Relaxed surfaces of Mg7Ga4 (P-6m2)

Miller indices refer to the conventional cell with roughly a = 9.0 Å, c = 3.2 Å. A slab's termination, or an adsorbate's site, needn't be the most stable one. Unless it was free, the lattice is the bulk crystal's, which may come from another functional.

A (10-11) slab (16 Ga and 28 Mg atoms), relaxed in r2SCAN with the first 16 atoms held:
44
Lattice="8.8886 0 0 4.4443 8.3414 0 0 0 25.8713" pbc="T T F"
Ga 4.444 0.107 11.308
Ga 6.687 4.267 11.312
Ga 11.09 4.267 11.312
Mg 6.229 7.032 11.899
Mg 11.548 7.032 11.899
Mg 2.507 1.758 12.36
Mg 6.381 1.758 12.36
Ga 8.889 0.748 12.781
Mg 4.444 4.179 13.09
Mg 8.889 3.713 13.285
Mg 8.889 7.003 13.652
Ga 4.444 1.345 14.273
Ga 6.687 5.504 14.278
Ga 11.09 5.504 14.278
Mg 6.229 8.269 14.864
Mg 11.548 8.269 14.864
Mg 4.444 1.605 7.461
Mg 8.889 4.534 7.746
Mg 8.889 1.465 7.787
Ga 8.889 7.238 8.221
Ga 2.21 3.088 8.456
Ga 6.679 3.088 8.456
Mg 6.275 5.827 8.874
Mg 11.502 5.827 8.874
Mg 2.482 0.475 9.4
Mg 6.406 0.475 9.4
Ga 4.444 7.759 9.791
Mg 4.444 3.008 10.166
Mg 8.889 2.508 10.498
Mg 8.889 5.803 10.662
Mg 2.516 2.981 15.318
Mg 6.372 2.981 15.318
Ga 8.889 1.964 15.768
Mg 4.444 5.354 16.1
Mg 8.889 4.943 16.229
Mg 8.889 8.177 16.668
Ga 6.691 6.604 17.019
Ga 11.087 6.604 17.019
Ga 4.444 2.495 17.342
Mg 1.901 1.064 17.778
Mg 6.987 1.064 17.778
Mg 2.421 4.182 18.24
Mg 6.468 4.182 18.24
Ga 8.889 2.942 18.332

A (10-11) slab (16 Ga and 28 Mg atoms), relaxed in r2SCAN with the first 18 atoms held:
44
Lattice="8.8886 0 0 4.4443 8.3414 0 0 0 25.8128" pbc="T T F"
Ga 4.444 0.107 10.746
Ga 6.687 4.267 10.751
Ga 11.09 4.267 10.751
Mg 6.229 7.032 11.338
Mg 11.548 7.032 11.338
Mg 2.507 1.758 11.798
Mg 6.381 1.758 11.798
Ga 8.889 0.748 12.219
Mg 4.444 4.179 12.528
Mg 8.889 3.713 12.723
Mg 8.889 7.003 13.09
Ga 4.444 1.345 13.711
Ga 6.687 5.504 13.716
Ga 11.09 5.504 13.716
Mg 6.229 8.269 14.303
Mg 11.548 8.269 14.303
Mg 2.507 2.996 14.763
Mg 6.381 2.996 14.763
Mg 8.889 4.595 7.301
Ga 8.889 7.282 7.888
Ga 2.17 3.335 8.203
Ga 6.719 3.335 8.203
Mg 6.278 6.02 8.375
Mg 11.499 6.02 8.375
Mg 2.512 0.662 8.641
Mg 6.377 0.662 8.641
Ga 4.444 7.936 9.381
Mg 4.444 2.973 9.611
Mg 8.889 2.415 9.782
Mg 8.889 5.723 10.197
Ga 8.889 1.998 15.266
Mg 8.889 4.926 15.503
Mg 4.444 5.374 15.503
Mg 8.889 8.286 16.096
Ga 6.715 6.752 16.698
Ga 11.062 6.752 16.698
Ga 4.444 2.591 16.81
Mg 1.922 1.217 17.319
Mg 6.966 1.217 17.319
Mg 2.537 4.246 17.787
Mg 6.351 4.246 17.787
Ga 8.889 3.124 17.915
Mg 4.444 7.138 18.047
Mg 8.889 5.936 18.251

A (10-10) slab (8 Ga and 14 Mg atoms), relaxed in r2SCAN with the first 8 atoms held:
22
Lattice="3.2129 0 0 0 8.8886 0 0 0 28.2679" pbc="T T F"
Ga 1.606 2.243 12.139
Ga 1.606 6.646 12.139
Mg 0 0 12.905
Mg 0 4.444 13.41
Mg 1.606 1.937 14.858
Mg 1.606 6.952 14.858
Ga 0 0 15.976
Ga 1.606 4.444 15.952
Mg 1.606 2.482 7.22
Mg 1.606 6.406 7.22
Ga 1.606 0 8.243
Ga 0 4.444 8.2
Mg 0 1.741 9.839
Mg 0 7.148 9.839
Mg 1.606 4.444 10.475
Mg 0 2.639 17.537
Mg 0 6.249 17.537
Mg 1.606 0 18.168
Ga 1.606 2.185 19.97
Ga 1.606 6.703 19.97
Mg 0 4.444 20.352
Mg 0 0 20.829

A (20-21) slab (20 Ga and 35 Mg atoms), relaxed in r2SCAN with the first 18 atoms held:
55
Lattice="8.8886 0 0 4.4443 10.0273 0 0 0 25.4268" pbc="T T F"
Mg 6.229 8.938 10.611
Mg 11.548 8.938 10.611
Ga 8.889 1.137 10.845
Ga 6.687 6.123 10.867
Ga 11.09 6.123 10.867
Ga 4.444 2.148 12.093
Mg 8.889 9.429 12.293
Mg 2.507 4.036 12.61
Mg 6.381 4.036 12.61
Mg 4.444 6.565 12.591
Mg 8.889 6.177 12.915
Mg 1.785 0.969 13.077
Mg 7.104 0.969 13.077
Ga 8.889 3.196 13.311
Ga 6.687 8.182 13.334
Ga 11.09 8.182 13.334
Ga 4.444 4.207 14.559
Mg 4.444 1.461 14.76
Ga 8.889 8.056 7.134
Mg 8.889 5.344 7.418
Mg 7.016 9.974 7.558
Mg 10.762 9.974 7.558
Mg 4.444 2.563 7.861
Mg 8.889 2.164 8.129
Mg 6.301 6.989 8.102
Mg 11.476 6.989 8.102
Ga 4.444 9.323 8.33
Ga 2.211 4.195 8.463
Ga 6.678 4.195 8.463
Ga 4.444 0.056 9.599
Mg 8.889 7.372 9.857
Mg 2.503 1.971 10.132
Mg 6.386 1.971 10.132
Mg 4.444 4.592 10.138
Mg 8.889 4.136 10.515
Mg 6.322 6.117 15.144
Mg 11.455 6.117 15.144
Mg 4.444 8.601 15.125
Mg 8.889 8.208 15.298
Mg 1.781 3.045 15.499
Mg 7.107 3.045 15.499
Ga 2.239 0.147 15.773
Ga 6.65 0.147 15.773
Ga 8.889 5.276 15.762
Mg 4.444 3.497 17.307
Ga 4.444 6.254 17.288
Mg 8.889 0.762 17.399
Mg 4.444 0.053 17.747
Mg 6.344 8.165 17.715
Mg 11.433 8.165 17.715
Ga 2.341 1.889 18.024
Ga 6.548 1.889 18.024
Mg 7.041 5.008 17.958
Mg 10.736 5.008 17.958
Ga 8.889 7.091 18.002

A (0001) slab (16 Ga and 28 Mg atoms), relaxed in r2SCAN with the first 17 atoms held:
44
Lattice="8.8886 0 0 -4.4443 7.6978 0 0 0 27.1717" pbc="T T F"
Ga 2.202 1.271 11.979
Ga 6.687 1.271 11.979
Mg 0 2.895 11.979
Ga 4.444 5.156 11.979
Mg -1.937 6.25 11.979
Mg 1.937 6.25 11.979
Mg 0 0 13.586
Mg 4.444 0.505 13.586
Mg 2.66 3.596 13.586
Mg 6.229 3.596 13.586
Ga 0 5.132 13.586
Ga 2.202 1.271 15.192
Ga 6.687 1.271 15.192
Mg 0 2.895 15.192
Ga 4.444 5.156 15.192
Mg -1.937 6.25 15.192
Mg 1.937 6.25 15.192
Mg 0 0 7.719
Mg 0 2.941 8.727
Mg -1.898 6.227 8.727
Mg 1.898 6.227 8.727
Ga 2.124 1.226 9.026
Ga 6.765 1.226 9.026
Ga 4.444 5.245 9.026
Mg 4.444 0.49 10.333
Mg 2.647 3.604 10.333
Mg 6.242 3.604 10.333
Ga 0 5.132 10.31
Mg 0 0 10.658
Mg 4.444 0.423 16.706
Mg 2.588 3.637 16.706
Mg 6.3 3.637 16.706
Mg 0 0 16.847
Ga 0 5.132 16.897
Ga 2.229 1.287 18.111
Ga 6.66 1.287 18.111
Ga 4.444 5.124 18.111
Mg 0 2.81 18.529
Mg -2.011 6.293 18.529
Mg 2.011 6.293 18.529
Mg 4.444 0.612 19.782
Mg 2.752 3.543 19.782
Mg 6.137 3.543 19.782
Ga 0 5.132 19.982

A (30-32) slab (32 Ga and 56 Mg atoms), relaxed in r2SCAN with the first 33 atoms held:
88
Lattice="8.8886 0 0 0 18.1639 0 0 0 25.4684" pbc="T T F"
Ga 2.243 15.274 10.838
Ga 6.646 15.274 10.838
Mg 2.507 3.035 10.919
Mg 6.381 3.035 10.919
Mg 1.785 18.098 10.966
Mg 7.104 18.098 10.966
Mg 4.444 5.543 11.245
Mg 0 8.421 11.338
Ga 0 2.108 11.5
Mg 0 5.115 11.513
Ga 0 11.17 11.513
Ga 2.202 7.045 12.2
Ga 6.687 7.045 12.2
Mg 2.66 9.868 12.328
Mg 6.229 9.868 12.328
Mg 1.937 12.97 12.281
Mg 6.952 12.97 12.281
Mg 0 15.477 12.606
Mg 4.444 0.192 12.7
Ga 4.444 2.94 12.875
Ga 4.444 12.042 12.862
Mg 4.444 15.049 12.875
Mg 2.507 4.74 13.643
Mg 6.381 4.74 13.643
Ga 2.243 16.979 13.562
Ga 6.646 16.979 13.562
Mg 1.785 1.639 13.689
Mg 7.104 1.639 13.689
Mg 4.444 7.248 13.968
Mg 0 10.126 14.061
Ga 0 3.813 14.224
Mg 0 6.82 14.236
Ga 0 12.874 14.236
Mg 4.444 14.971 7.357
Ga 4.444 17.721 7.39
Mg 0 12.013 7.486
Mg 4.444 11.936 7.828
Mg 2.515 1.342 8.086
Mg 6.374 1.342 8.086
Ga 2.224 13.662 8.229
Ga 6.665 13.662 8.229
Mg 1.833 16.483 8.222
Mg 7.056 16.483 8.222
Mg 0 6.699 8.613
Mg 4.444 3.87 8.711
Ga 0 9.456 8.691
Ga 0 0.525 8.773
Mg 0 3.419 8.919
Ga 2.193 5.379 9.484
Ga 6.695 5.379 9.484
Mg 2.612 8.148 9.53
Mg 6.276 8.148 9.53
Mg 1.971 11.207 9.566
Mg 6.917 11.207 9.566
Mg 0 13.84 9.923
Mg 4.444 16.654 9.997
Ga 4.444 1.216 10.096
Ga 4.444 10.197 10.097
Mg 4.444 13.394 10.332
Ga 2.193 8.703 14.928
Ga 6.695 8.703 14.928
Mg 2.648 11.563 14.978
Mg 6.241 11.563 14.978
Mg 1.925 14.657 15.014
Mg 6.964 14.657 15.014
Mg 0 17.143 15.375
Mg 4.444 1.86 15.514
Ga 4.444 13.685 15.534
Mg 4.444 16.766 15.582
Ga 4.444 4.59 15.755
Ga 2.231 0.376 16.116
Ga 6.657 0.376 16.116
Mg 1.857 3.304 16.367
Mg 7.031 3.304 16.367
Mg 2.531 6.402 16.463
Mg 6.358 6.402 16.463
Mg 4.444 9.131 16.532
Ga 0 5.354 16.726
Mg 0 11.749 16.848
Mg 0 8.33 16.906
Ga 0 14.473 17.117
Ga 2.108 10.107 17.365
Ga 6.781 10.107 17.365
Mg 2.584 13.074 17.697
Mg 6.304 13.074 17.697
Mg 2.03 16.299 17.669
Mg 6.858 16.299 17.669
Ga 4.444 15.051 17.906

A (11-20) slab (12 Ga and 21 Mg atoms), relaxed in r2SCAN:
33
Lattice="3.2129 0 0 0 15.3955 0 0 0 27.694" pbc="T T F"
Ga 1.606 14.074 7.177
Mg 1.606 1.36 7.55
Mg 0 11.893 7.809
Mg 1.606 4.9 9.265
Ga 1.606 10.133 9.297
Ga 0 2.649 9.355
Mg 0 7.733 9.511
Mg 0 14.832 9.462
Mg 0 11.776 11.164
Mg 1.606 1.454 11.31
Ga 1.606 6.416 11.614
Ga 1.606 14.114 11.674
Mg 1.606 9.161 11.914
Mg 0 4.101 12.031
Mg 0 0.014 13.847
Ga 1.606 2.544 13.847
Mg 0 7.233 13.847
Ga 0 10.261 13.847
Mg 1.606 12.482 13.847
Mg 0 4.101 15.663
Mg 1.606 9.161 15.78
Ga 1.606 14.114 16.02
Ga 1.606 6.416 16.08
Mg 1.606 1.454 16.384
Mg 0 11.776 16.53
Mg 0 7.733 18.183
Mg 0 14.832 18.232
Ga 0 2.649 18.339
Mg 1.606 4.9 18.429
Ga 1.606 10.133 18.397
Mg 0 11.893 19.885
Mg 1.606 1.36 20.144
Ga 1.606 14.074 20.517

A (11-21) slab (16 Ga and 28 Mg atoms), relaxed in r2SCAN with the first 20 atoms held:
44
Lattice="9.4515 0 0 -3.0874 8.933 0 0 0 23.8566" pbc="T T F"
Ga 1.638 0.109 9.919
Ga 6.364 0.089 9.931
Mg 2.184 3.066 9.931
Ga 4.801 4.548 9.943
Mg 5.778 7.24 9.931
Mg 8.732 1.485 10.098
Mg 7.456 4.268 10.977
Mg 5.089 2.153 11.233
Ga 0.66 5.308 11.233
Mg 0.775 8.157 11.489
Mg 3.823 7.861 12.368
Ga 2.731 1.642 12.523
Ga 7.456 1.622 12.535
Mg 3.277 4.599 12.535
Ga 5.893 6.081 12.547
Mg -2.581 8.773 12.535
Mg 0.372 3.018 12.702
Mg -0.903 5.801 13.58
Mg 6.181 3.686 13.837
Ga 1.752 6.841 13.837
Mg 1.71 4.813 7.212
Ga 2.251 7.478 7.27
Mg 7.569 0.042 7.378
Mg 4.684 5.902 7.381
Mg 1.083 1.765 7.486
Ga 3.866 3.23 7.592
Ga -2.444 7.983 7.592
Mg 4.043 0.629 8.392
Mg 6.451 2.81 8.443
Ga -0.366 3.875 8.729
Mg -0.258 6.652 8.712
Mg 2.723 6.321 9.796
Mg 4.876 0.792 14.015
Mg 8 0.379 15.042
Ga 3.761 3.17 15.146
Mg 4.396 6.084 15.108
Ga -2.527 7.534 15.108
Mg 1.533 1.423 15.166
Ga -0.871 3.066 15.277
Mg 1.447 4.597 15.436
Mg 0.041 7.641 15.946
Ga 2.675 8.12 16.136
Mg 7.344 5.184 16.35
Mg 6.043 2.143 16.442

A (0001) slab (32 Ga and 56 Mg atoms), relaxed in r2SCAN with the first 34 atoms held:
88
Lattice="8.8886 0 0 0 15.3955 0 0 0 27.1717" pbc="T T F"
Ga 2.202 1.271 11.979
Ga 6.687 1.271 11.979
Mg 0 2.895 11.979
Ga 4.444 5.156 11.979
Mg 1.937 6.25 11.979
Mg 6.952 6.25 11.979
Ga 2.243 8.969 11.979
Ga 6.646 8.969 11.979
Mg 4.444 10.593 11.979
Ga 0 12.853 11.979
Mg 2.507 13.948 11.979
Mg 6.381 13.948 11.979
Mg 0 0 13.586
Mg 4.444 0.505 13.586
Mg 2.66 3.596 13.586
Mg 6.229 3.596 13.586
Ga 0 5.132 13.586
Mg 4.444 7.698 13.586
Mg 0 8.203 13.586
Mg 1.785 11.294 13.586
Mg 7.104 11.294 13.586
Ga 4.444 12.83 13.586
Ga 2.202 1.271 15.192
Ga 6.687 1.271 15.192
Mg 0 2.895 15.192
Ga 4.444 5.156 15.192
Mg 1.937 6.25 15.192
Mg 6.952 6.25 15.192
Ga 2.243 8.969 15.192
Ga 6.646 8.969 15.192
Mg 4.444 10.593 15.192
Ga 0 12.853 15.192
Mg 2.507 13.948 15.192
Mg 6.381 13.948 15.192
Ga 4.444 12.507 7.054
Mg 1.867 11.313 7.264
Mg 7.021 11.313 7.264
Mg 0 8.863 7.529
Mg 0 0.065 7.697
Mg 2.647 14.002 8.505
Mg 6.241 14.002 8.505
Mg 0 2.965 8.733
Mg 1.931 6.261 8.719
Mg 6.958 6.261 8.719
Mg 4.444 10.398 8.722
Ga 0 12.871 8.739
Ga 2.1 1.231 9.09
Ga 6.788 1.231 9.09
Ga 2.225 8.955 9.07
Ga 6.664 8.955 9.07
Ga 4.444 5.257 9.172
Ga 4.444 12.787 10.248
Mg 4.444 0.475 10.332
Mg 2.64 3.6 10.343
Mg 6.249 3.6 10.343
Ga 0 5.149 10.327
Mg 4.444 7.741 10.406
Mg 1.8 11.379 10.383
Mg 7.089 11.379 10.383
Mg 0 8.133 10.486
Mg 0 15.316 10.621
Mg 4.444 7.618 16.55
Mg 4.444 0.435 16.686
Mg 0 0.043 16.766
Mg 2.645 3.681 16.788
Mg 6.244 3.681 16.788
Mg 0 8.172 16.84
Mg 1.804 11.298 16.829
Mg 7.084 11.298 16.829
Ga 4.444 12.847 16.845
Ga 0 5.089 16.924
Ga 0 12.955 18
Ga 2.22 1.257 18.102
Ga 6.669 1.257 18.102
Ga 2.344 8.929 18.082
Ga 6.545 8.929 18.082
Mg 0 2.7 18.449
Ga 4.444 5.173 18.432
Mg 4.444 10.663 18.438
Mg 2.514 13.959 18.453
Mg 6.375 13.959 18.453
Mg 1.797 6.304 18.667
Mg 7.092 6.304 18.667
Mg 4.444 7.763 19.475
Mg 4.444 1.165 19.643
Mg 2.577 3.615 19.908
Mg 6.312 3.615 19.908
Ga 0 4.809 20.117
